Relaxed structures from a DFT study of Bi on Ge's site in GeSi3 (P-4m2)

They can include metastable forms and reference structures, such as a clean host or a free molecule. Learned potentials proposed many of the starting structures, and made any amorphous part.

A periodic cell (BiGe11Si36, charge +1), relaxed in r2SCAN:
48
Lattice="-3.8855 -7.7711 -5.4926 3.8855 -7.7711 5.4926 -7.7711 3.8855 5.4926" pbc="T T T"
Si -5.864 -5.816 -2.708
Si -1.952 -11.675 -1.395
Si -5.816 -7.771 -1.397
Si -1.934 -7.768 -1.4
Si -5.81 -3.867 -1.392
Si -1.937 -3.868 -1.389
Ge -7.762 -7.775 0.001
Ge -3.871 -7.76 -0.003
Ge -7.726 -3.878 0.033
Ge -3.875 -3.891 0.011
Si -3.87 -9.703 1.376
Si -0.023 -9.707 1.378
Si -7.764 -5.841 1.398
Si -3.887 -5.83 1.401
Si -0.024 -5.838 1.377
Si -3.889 -1.952 1.398
Si -7.767 -1.926 1.402
Si 0.004 -13.43 1.538
Si 0.003 -2.115 1.542
Si -5.814 -9.678 2.704
Si -1.948 -9.71 2.745
Si -5.828 -5.83 2.745
Si -1.95 -5.827 2.744
Si -5.827 -1.942 2.748
Si -9.672 -5.84 2.786
Si -1.98 -1.954 2.786
Si -9.672 -1.927 2.787
Si -5.632 -11.655 3.947
Si 1.761 -7.777 3.936
Si -5.83 -7.769 4.083
Si -1.97 -7.769 4.075
Si -5.83 -3.888 4.075
Si -1.959 -3.903 4.099
Si -5.811 -0.003 4.085
Ge -3.897 -7.77 5.49
Ge -0.045 -7.786 5.493
Ge -7.776 -7.742 5.478
Ge -7.763 -3.887 5.485
Ge -3.9 -3.892 5.491
Ge -0.012 -3.879 5.49
Ge -7.759 -0.028 5.48
Si -3.888 -5.83 6.88
Si 0.015 -5.834 6.861
Si -3.888 -1.952 6.879
Si -5.846 -5.867 8.191
Si -1.925 -5.864 8.198
Si -5.849 -1.91 8.19
Bi -3.882 -3.888 10.974

A periodic cell (BiGe11Si36, charge -1), relaxed in r2SCAN:
48
Lattice="-3.8855 -7.7711 -5.4926 3.8855 -7.7711 5.4926 -7.7711 3.8855 5.4926" pbc="T T T"
Si -1.917 -9.717 -2.693
Si -5.886 -5.795 -2.69
Si -1.918 -5.782 -2.695
Si -1.965 -11.662 -1.399
Si -5.842 -7.756 -1.398
Si -1.912 -7.746 -1.414
Si -5.791 -3.86 -1.389
Si -1.943 -3.852 -1.386
Ge -3.897 -11.64 0.02
Ge -0.03 -11.619 0
Ge -3.86 -7.746 -0.01
Bi -11.513 -3.878 0.049
Ge -7.705 -3.861 0.033
Ge -3.863 -3.877 0.03
Ge -0.009 -3.9 0.007
Si -3.877 -9.688 1.391
Si -0.019 -9.708 1.389
Si -7.79 -5.827 1.404
Si -3.895 -5.816 1.409
Si -0.02 -5.815 1.394
Si -7.796 -1.908 1.407
Si -3.907 -1.94 1.407
Si -0.028 -13.355 1.587
Si -0.03 -2.164 1.597
Si -5.821 -9.659 2.695
Si 1.925 -9.726 2.723
Si -5.839 -5.803 2.745
Si -1.949 -5.809 2.75
Si 1.924 -5.803 2.727
Si -5.844 -1.943 2.75
Si -1.943 -9.709 2.751
Si -2.004 -1.949 2.804
Si -5.53 -11.642 3.846
Si 1.853 -7.769 3.984
Si -5.871 -7.753 4.07
Si -1.966 -7.762 4.07
Si -5.802 -3.877 4.083
Si -1.949 -3.887 4.1
Si -5.854 0.003 4.074
Ge -3.914 -7.761 5.473
Ge -0.006 -7.777 5.487
Ge -7.737 -3.873 5.506
Ge -3.874 -3.888 5.523
Ge -3.908 0.007 5.495
Si -3.91 -5.845 6.892
Si -0.004 -5.827 6.877
Si -3.907 -1.928 6.892
Si -1.94 -5.86 8.192

A periodic cell (BiGe11Si36, atomic moments summing to 0.2 μB), relaxed in r2SCAN:
48
Lattice="-3.8855 -7.7711 -5.4926 3.8855 -7.7711 5.4926 -7.7711 3.8855 5.4926" pbc="T T T"
Si -5.872 -5.809 -2.704
Si -1.955 -11.675 -1.402
Si -5.83 -7.769 -1.404
Si -1.925 -7.764 -1.409
Si -5.8 -3.87 -1.392
Si -1.939 -3.866 -1.392
Ge -0.015 -11.632 -0.013
Ge -3.869 -7.758 -0.012
Bi -11.605 -3.889 0.013
Ge -7.717 -3.876 0.031
Ge -3.867 -3.89 0.017
Si -3.872 -9.7 1.378
Si -0.021 -9.716 1.377
Si -7.775 -5.842 1.397
Si -3.89 -5.83 1.402
Si -0.021 -5.833 1.379
Si -7.779 -1.921 1.4
Si -3.897 -1.95 1.399
Si -0.01 -13.4 1.558
Si -0.011 -2.146 1.561
Si -5.815 -9.677 2.698
Si -1.944 -9.718 2.744
Si -5.832 -5.822 2.742
Si -1.947 -5.822 2.743
Si -5.834 -1.947 2.745
Si -9.679 -5.842 2.788
Si -1.989 -1.958 2.789
Si -9.678 -1.918 2.789
Si -5.599 -11.654 3.91
Si 1.792 -7.779 3.946
Si -5.848 -7.768 4.072
Si -1.969 -7.772 4.067
Si -5.815 -3.887 4.076
Si -1.953 -3.9 4.096
Si -5.828 -0.004 4.075
Ge -3.905 -7.771 5.477
Ge -0.03 -7.786 5.487
Ge -7.75 -3.887 5.491
Ge -3.885 -3.895 5.504
Ge -0.009 -3.88 5.496
Ge -7.767 -0.028 5.482
Ge -3.89 -0.005 5.491
Si -3.897 -5.844 6.882
Si 0.007 -5.836 6.865
Si -3.894 -1.945 6.883
Si -5.847 -5.862 8.196
Si -1.93 -5.864 8.193
Si -5.848 -1.917 8.197

A periodic cell (BiGe23Si72, atomic moments summing to 0.2 μB), relaxed in r2SCAN:
96
Lattice="7.7711 0 -10.9852 3.8855 11.6566 -5.4926 7.7711 3.8855 10.9852" pbc="T T T"
Si 9.71 7.749 -12.372
Si 9.719 11.661 -12.383
Si 13.593 11.655 -12.389
Ge 7.773 7.77 -10.988
Ge 11.661 7.766 -10.981
Ge 11.659 11.654 -10.982
Si 11.662 5.831 -9.571
Si 7.777 5.859 -9.564
Si 7.796 9.716 -9.595
Si 11.664 9.716 -9.575
Si 15.525 13.59 -9.598
Si 7.774 2.144 -9.436
Si 9.752 1.96 -8.201
Si 5.831 5.827 -8.244
Si 9.723 5.831 -8.235
Si 9.722 9.713 -8.241
Si 13.606 9.709 -8.238
Si 13.602 13.593 -8.235
Si 6.027 11.66 -7.043
Si 5.828 3.911 -6.88
Si 9.732 3.908 -6.874
Si 5.84 7.769 -6.895
Si 9.714 7.781 -6.902
Si 13.604 7.774 -6.898
Si 9.746 11.658 -6.896
Si 13.612 11.655 -6.897
Ge 3.887 -0.001 -5.496
Ge 3.891 3.885 -5.496
Ge 7.779 3.886 -5.487
Ge 11.673 3.895 -5.48
Ge 7.779 7.767 -5.494
Ge 11.655 7.783 -5.51
Bi 3.894 11.652 -5.489
Ge 7.824 11.655 -5.48
Ge 11.679 11.656 -5.491
Ge 15.548 11.652 -5.495
Si 7.776 1.947 -4.082
Si 3.912 1.953 -4.102
Si 3.892 5.808 -4.072
Si 7.775 5.834 -4.079
Si 11.645 5.857 -4.099
Si 7.781 9.71 -4.082
Si 11.661 9.718 -4.087
Si 15.546 9.716 -4.083
Si 11.663 13.603 -4.085
Si 15.542 13.595 -4.084
Si 3.887 9.517 -3.937
Si 13.587 5.869 -2.784
Si 5.837 1.94 -2.743
Si 1.947 5.821 -2.749
Si 5.836 5.822 -2.739
Si 9.716 5.828 -2.742
Si 5.866 9.686 -2.707
Si 9.723 9.71 -2.745
Si 13.602 9.713 -2.75
Si 9.723 13.597 -2.744
Si 13.602 13.597 -2.744
Si 17.452 13.575 -2.704
Si 13.405 3.892 -1.549
Si 1.949 3.89 -1.404
Si 5.822 3.885 -1.401
Si 9.686 3.887 -1.405
Si 5.847 7.754 -1.376
Si 9.714 7.774 -1.401
Si 13.594 7.783 -1.4
Si 9.714 11.658 -1.407
Si 13.602 11.659 -1.406
Ge 3.884 3.888 0
Ge 7.756 3.884 0.003
Ge 11.606 3.886 0.013
Ge 7.786 7.76 0.019
Ge 11.655 7.777 -0.001
Ge 15.544 7.824 -0.012
Ge 7.767 11.644 -0.014
Ge 11.658 11.654 -0.005
Si 3.896 1.955 1.41
Si 7.779 5.825 1.419
Si 11.654 5.843 1.409
Si 7.773 9.718 1.41
Si 11.658 9.722 1.41
Si 11.658 13.605 1.401
Si 5.834 5.826 2.749
Si 9.716 9.71 2.744
Si 9.696 13.559 2.707
Si 13.623 13.56 2.705
Si 9.718 5.823 2.753
Si 13.568 5.846 2.783
Si 5.831 3.89 4.088
Si 9.722 3.887 4.088
Si 9.719 7.775 4.088
Si 9.714 11.652 4.091
Ge 7.777 3.884 5.485
Ge 7.776 7.773 5.488
Ge 11.661 11.601 5.479
Si 7.775 5.832 6.891
Si 9.738 5.86 8.197

A periodic cell (BiGe23Si72, charge +1), relaxed in r2SCAN:
96
Lattice="7.7711 0 -10.9852 3.8855 11.6566 -5.4926 7.7711 3.8855 10.9852" pbc="T T T"
Si 9.712 7.75 -12.369
Si 9.721 11.655 -12.377
Si 13.588 11.652 -12.383
Ge 11.663 7.771 -10.978
Ge 11.657 11.655 -10.973
Si 11.66 5.831 -9.577
Si 7.772 5.854 -9.572
Si 7.791 9.707 -9.605
Si 11.661 9.71 -9.577
Si 15.526 13.584 -9.605
Si 7.773 2.13 -9.452
Si 9.749 1.962 -8.198
Si 5.827 5.832 -8.236
Si 9.719 5.832 -8.237
Si 9.717 9.718 -8.242
Si 13.606 9.714 -8.24
Si 13.601 13.598 -8.24
Si 6.019 11.657 -7.025
Si 5.825 3.905 -6.877
Si 9.731 3.906 -6.87
Si 5.842 7.77 -6.89
Si 9.715 7.777 -6.905
Si 13.598 7.772 -6.901
Si 9.754 11.658 -6.899
Si 13.608 11.656 -6.9
Ge 7.776 3.884 -5.486
Ge 11.672 3.894 -5.479
Ge 7.782 7.762 -5.492
Ge 11.653 7.786 -5.508
Ge 15.54 11.646 -5.489
Ge 7.833 11.654 -5.476
Ge 11.681 11.658 -5.485
Si 3.906 1.95 -4.11
Si 7.773 1.943 -4.085
Si 3.885 5.801 -4.079
Si 7.772 5.824 -4.086
Si 11.643 5.851 -4.106
Si 7.777 9.699 -4.092
Si 11.659 9.714 -4.09
Si 15.542 9.704 -4.088
Si 11.657 13.599 -4.088
Si 15.539 13.587 -4.092
Si 3.887 9.525 -3.962
Si 13.585 5.868 -2.782
Si 5.832 1.945 -2.745
Si 5.831 5.828 -2.743
Si 9.713 5.833 -2.745
Si 5.862 9.691 -2.708
Si 9.718 9.713 -2.747
Si 13.6 9.716 -2.747
Si 17.482 9.712 -2.746
Si 9.715 13.597 -2.746
Si 13.599 13.599 -2.746
Si 17.453 13.58 -2.709
Si 13.41 3.888 -1.535
Si 1.955 3.889 -1.399
Si 5.824 3.886 -1.405
Si 9.679 3.886 -1.409
Si 5.846 7.75 -1.376
Si 9.711 7.772 -1.404
Si 13.59 7.779 -1.397
Si 9.713 11.655 -1.408
Si 13.596 11.657 -1.405
Ge 3.891 3.893 0.004
Ge 7.753 3.884 0.007
Ge 11.598 3.885 0.015
Bi 15.541 3.888 -0.001
Ge 7.786 7.763 0.019
Ge 11.649 7.778 0.001
Ge 15.544 7.826 -0.015
Ge 7.767 11.643 -0.014
Ge 11.654 11.654 -0.003
Ge 15.538 11.655 -0.005
Si 3.89 1.951 1.401
Si 7.774 5.821 1.412
Si 11.654 5.837 1.401
Si 7.775 9.713 1.405
Si 11.658 9.717 1.404
Si 11.659 13.602 1.39
Si 5.831 5.827 2.749
Si 9.716 5.825 2.75
Si 9.717 9.713 2.746
Si 9.699 13.565 2.708
Si 13.619 13.568 2.709
Si 13.568 5.845 2.785
Si 5.828 3.884 4.086
Si 9.719 3.883 4.087
Si 9.71 7.77 4.087
Si 9.705 11.652 4.092
Ge 7.772 3.884 5.482
Ge 11.655 3.886 5.49
Ge 7.768 7.769 5.488
Ge 11.652 7.773 5.488
Ge 11.657 11.602 5.476
Si 7.772 5.822 6.883
Si 9.732 5.862 8.201

A periodic cell (BiGe11Si36, charge +1), relaxed in HSE06:
48
Lattice="-3.8855 -7.7711 -5.4926 3.8855 -7.7711 5.4926 -7.7711 3.8855 5.4926" pbc="T T T"
Si -5.855 -5.817 -2.713
Si -1.951 -11.674 -1.394
Si -5.819 -7.772 -1.397
Si -1.939 -7.767 -1.4
Si -5.812 -3.87 -1.39
Si -1.938 -3.868 -1.385
Ge -7.763 -7.775 0.002
Ge -3.875 -7.76 -0.003
Ge -7.729 -3.88 0.029
Ge -3.876 -3.891 0.011
Si -3.872 -9.703 1.375
Si -0.018 -9.707 1.373
Si -7.766 -5.84 1.396
Si -3.886 -5.831 1.401
Si -0.018 -5.837 1.377
Si -7.767 -1.926 1.395
Si -3.887 -1.949 1.393
Si 0.009 -13.443 1.522
Si 0.006 -2.103 1.522
Si -5.815 -9.684 2.708
Si -1.946 -9.713 2.741
Si -5.829 -5.828 2.747
Si -1.947 -5.828 2.744
Si -5.827 -1.94 2.745
Si -9.677 -5.839 2.782
Si -1.973 -1.954 2.779
Si -9.673 -1.924 2.784
Si -5.653 -11.656 3.966
Si 1.776 -7.778 3.955
Si -5.831 -7.771 4.085
Si -1.969 -7.772 4.077
Si -5.832 -3.885 4.081
Si -1.958 -3.9 4.1
Si -5.812 -0.002 4.087
Ge -3.897 -7.767 5.488
Ge -0.043 -7.78 5.492
Ge -7.777 -7.745 5.479
Ge -7.768 -3.884 5.485
Ge -3.899 -3.894 5.491
Ge -0.011 -3.882 5.49
Ge -7.76 -0.029 5.481
Si -3.889 -5.829 6.88
Si 0.016 -5.833 6.864
Si -3.887 -1.954 6.877
Si -5.846 -5.863 8.196
Si -1.926 -5.859 8.201
Si -5.845 -1.916 8.197
Bi -3.886 -3.888 10.978

A periodic cell (BiGe11Si36, net moment 1 μB), relaxed in HSE06:
48
Lattice="-3.8855 -7.7711 -5.4926 3.8855 -7.7711 5.4926 -7.7711 3.8855 5.4926" pbc="T T T"
Si -5.863 -5.81 -2.708
Si -1.952 -11.676 -1.398
Si -5.831 -7.77 -1.403
Si -1.93 -7.763 -1.411
Si -5.805 -3.871 -1.393
Si -1.937 -3.867 -1.387
Ge -0.013 -11.632 -0.011
Ge -3.871 -7.758 -0.011
Bi -11.613 -3.889 0.014
Ge -7.725 -3.877 0.023
Ge -3.871 -3.889 0.013
Si -3.873 -9.702 1.375
Si -0.016 -9.715 1.375
Si -7.776 -5.838 1.396
Si -3.888 -5.828 1.399
Si -0.016 -5.832 1.379
Si -3.893 -1.95 1.395
Si -7.779 -1.925 1.396
Si -0.006 -13.41 1.542
Si -0.009 -2.137 1.549
Si -5.814 -9.68 2.698
Si -1.943 -9.717 2.741
Si -5.831 -5.824 2.742
Si -1.945 -5.824 2.743
Si -5.832 -1.945 2.743
Si -9.683 -5.844 2.786
Si -1.983 -1.959 2.785
Si -9.681 -1.915 2.785
Si -5.618 -11.654 3.919
Si 1.803 -7.78 3.961
Si -5.845 -7.77 4.076
Si -1.968 -7.773 4.073
Si -5.824 -3.886 4.078
Si -1.956 -3.899 4.098
Si -5.827 -0.003 4.08
Ge -3.904 -7.768 5.481
Ge -0.027 -7.783 5.488
Ge -7.758 -3.885 5.491
Ge -3.892 -3.897 5.5
Ge -0.009 -3.883 5.494
Ge -7.766 -0.027 5.486
Ge -3.889 -0.005 5.494
Si -3.897 -5.84 6.883
Si 0.01 -5.835 6.868
Si -3.893 -1.948 6.88
Si -5.845 -5.859 8.201
Si -1.929 -5.862 8.194
Si -5.844 -1.922 8.202

A periodic cell (BiGe11Si36, charge -1), relaxed in HSE06:
48
Lattice="-3.8855 -7.7711 -5.4926 3.8855 -7.7711 5.4926 -7.7711 3.8855 5.4926" pbc="T T T"
Si -1.92 -9.721 -2.695
Si -5.874 -5.795 -2.695
Si -1.92 -5.779 -2.699
Si -1.959 -11.663 -1.392
Si -5.841 -7.757 -1.396
Si -1.922 -7.746 -1.416
Si -5.797 -3.863 -1.388
Si -1.939 -3.854 -1.378
Ge -3.897 -11.642 0.017
Ge -0.024 -11.619 0.004
Ge -3.864 -7.745 -0.009
Bi -11.537 -3.879 0.047
Ge -7.715 -3.862 0.023
Ge -3.867 -3.878 0.026
Ge -0.004 -3.902 0.011
Si -3.879 -9.689 1.388
Si -0.015 -9.706 1.387
Si -7.789 -5.821 1.403
Si -3.892 -5.815 1.408
Si -0.014 -5.818 1.394
Si -7.794 -1.912 1.403
Si -3.902 -1.94 1.402
Si -0.025 -13.369 1.57
Si -0.028 -2.158 1.585
Si -5.819 -9.661 2.696
Si -1.943 -9.709 2.749
Si 1.926 -9.726 2.727
Si -5.837 -5.806 2.746
Si 1.929 -5.805 2.731
Si -5.841 -1.937 2.748
Si -1.946 -5.809 2.751
Si -1.997 -1.949 2.798
Si -5.555 -11.641 3.856
Si 1.854 -7.77 3.993
Si -5.862 -7.756 4.078
Si -1.963 -7.764 4.076
Si -5.815 -3.874 4.083
Si -1.953 -3.883 4.103
Si -5.847 0.007 4.082
Ge -3.908 -7.757 5.48
Ge -0.005 -7.771 5.491
Ge -7.75 -3.873 5.503
Ge -3.884 -3.889 5.517
Ge -3.902 0.007 5.501
Si -3.909 -5.838 6.893
Si 0 -5.824 6.881
Si -3.903 -1.933 6.889
Si -1.937 -5.857 8.193

A periodic cell (BiGe11Si36, charge +1), relaxed in DD-RSH-CAM:
48
Lattice="-3.8855 -7.7711 -5.4926 3.8855 -7.7711 5.4926 -7.7711 3.8855 5.4926" pbc="T T T"
Si -5.856 -5.817 -2.712
Si -1.951 -11.674 -1.399
Si -5.818 -7.772 -1.401
Si -1.938 -7.766 -1.405
Si -5.812 -3.87 -1.396
Si -1.938 -3.868 -1.39
Ge -7.763 -7.776 0.002
Ge -3.874 -7.76 -0.003
Ge -7.729 -3.88 0.03
Ge -3.876 -3.892 0.011
Si -3.872 -9.703 1.38
Si -0.019 -9.708 1.378
Si -7.766 -5.841 1.4
Si -3.887 -5.831 1.407
Si -0.019 -5.837 1.382
Si -7.767 -1.925 1.4
Si -3.888 -1.949 1.398
Si 0.009 -13.443 1.529
Si 0.006 -2.103 1.53
Si -5.815 -9.683 2.707
Si -1.946 -9.713 2.742
Si -5.83 -5.828 2.747
Si -1.947 -5.827 2.744
Si -5.827 -1.94 2.745
Si -9.676 -5.838 2.783
Si -1.974 -1.953 2.779
Si -9.672 -1.925 2.784
Si 1.775 -7.778 3.947
Si -5.65 -11.656 3.958
Si -5.832 -7.771 4.08
Si -1.968 -7.772 4.072
Si -5.831 -3.885 4.074
Si -1.958 -3.9 4.094
Si -5.812 -0.002 4.082
Ge -3.897 -7.767 5.488
Ge -0.042 -7.781 5.492
Ge -7.777 -7.746 5.479
Ge -7.767 -3.884 5.485
Ge -3.899 -3.894 5.491
Ge -0.011 -3.881 5.491
Ge -7.76 -0.028 5.481
Si -3.889 -5.829 6.885
Si 0.015 -5.833 6.869
Si -3.887 -1.954 6.882
Si -5.846 -5.864 8.195
Si -1.927 -5.859 8.201
Si -5.845 -1.915 8.196
Bi -3.885 -3.888 10.977

A periodic cell (BiGe11Si36, net moment 1 μB), relaxed in DD-RSH-CAM:
48
Lattice="-3.8855 -7.7711 -5.4926 3.8855 -7.7711 5.4926 -7.7711 3.8855 5.4926" pbc="T T T"
Si -5.864 -5.811 -2.708
Si -1.954 -11.675 -1.404
Si -5.831 -7.77 -1.407
Si -1.928 -7.763 -1.414
Si -5.803 -3.872 -1.398
Si -1.939 -3.867 -1.394
Ge -0.014 -11.632 -0.012
Ge -3.871 -7.758 -0.01
Bi -11.611 -3.89 0.014
Ge -7.721 -3.877 0.026
Ge -3.87 -3.89 0.015
Si -3.873 -9.702 1.381
Si -0.017 -9.716 1.38
Si -7.776 -5.84 1.4
Si -3.889 -5.828 1.405
Si -0.017 -5.832 1.383
Si -3.893 -1.95 1.4
Si -7.779 -1.923 1.4
Si -0.006 -13.41 1.547
Si -0.008 -2.137 1.553
Si -5.816 -9.681 2.699
Si -1.942 -9.717 2.742
Si -5.832 -5.823 2.742
Si -1.946 -5.824 2.744
Si -5.832 -1.946 2.743
Si -9.682 -5.843 2.787
Si -1.983 -1.958 2.785
Si -9.68 -1.917 2.786
Si -5.615 -11.654 3.917
Si 1.803 -7.78 3.955
Si -5.847 -7.769 4.07
Si -1.968 -7.773 4.068
Si -5.821 -3.886 4.072
Si -1.953 -3.899 4.092
Si -5.829 -0.003 4.074
Ge -3.905 -7.768 5.48
Ge -0.027 -7.784 5.488
Ge -7.755 -3.885 5.492
Ge -3.889 -3.897 5.5
Ge -0.009 -3.882 5.496
Ge -7.768 -0.027 5.484
Ge -3.891 -0.006 5.493
Si -3.897 -5.84 6.887
Si 0.009 -5.835 6.872
Si -3.893 -1.948 6.884
Si -5.845 -5.86 8.201
Si -1.93 -5.861 8.196
Si -5.844 -1.922 8.202

A periodic cell (BiGe11Si36, charge -1), relaxed in DD-RSH-CAM:
48
Lattice="-3.8855 -7.7711 -5.4926 3.8855 -7.7711 5.4926 -7.7711 3.8855 5.4926" pbc="T T T"
Si -1.919 -9.719 -2.694
Si -5.875 -5.797 -2.694
Si -1.919 -5.782 -2.698
Si -1.963 -11.663 -1.398
Si -5.842 -7.757 -1.4
Si -1.919 -7.746 -1.418
Si -5.794 -3.863 -1.394
Si -1.942 -3.854 -1.385
Ge -3.898 -11.641 0.019
Ge -0.027 -11.619 0.002
Ge -3.863 -7.744 -0.007
Bi -11.533 -3.878 0.048
Ge -7.711 -3.862 0.027
Ge -3.867 -3.879 0.028
Ge -0.008 -3.902 0.009
Si -3.879 -9.688 1.393
Si -0.015 -9.707 1.391
Si -7.789 -5.824 1.406
Si -3.893 -5.815 1.414
Si -0.014 -5.817 1.399
Si -7.795 -1.909 1.406
Si -3.903 -1.94 1.407
Si -0.024 -13.369 1.573
Si -0.027 -2.157 1.587
Si -5.821 -9.662 2.698
Si -1.942 -9.709 2.749
Si 1.927 -9.726 2.727
Si -5.839 -5.804 2.747
Si 1.929 -5.805 2.731
Si -5.842 -1.939 2.747
Si -1.946 -5.809 2.752
Si -1.997 -1.948 2.798
Si -5.553 -11.641 3.857
Si 1.856 -7.77 3.99
Si -5.865 -7.755 4.071
Si -1.963 -7.763 4.07
Si -5.811 -3.874 4.078
Si -1.951 -3.883 4.097
Si -5.851 0.005 4.074
Ge -3.911 -7.756 5.478
Ge -0.005 -7.773 5.492
Ge -7.745 -3.873 5.505
Ge -3.88 -3.889 5.517
Ge -3.906 0.006 5.498
Si -3.909 -5.839 6.896
Si -0.001 -5.824 6.884
Si -3.903 -1.933 6.893
Si -1.939 -5.856 8.195
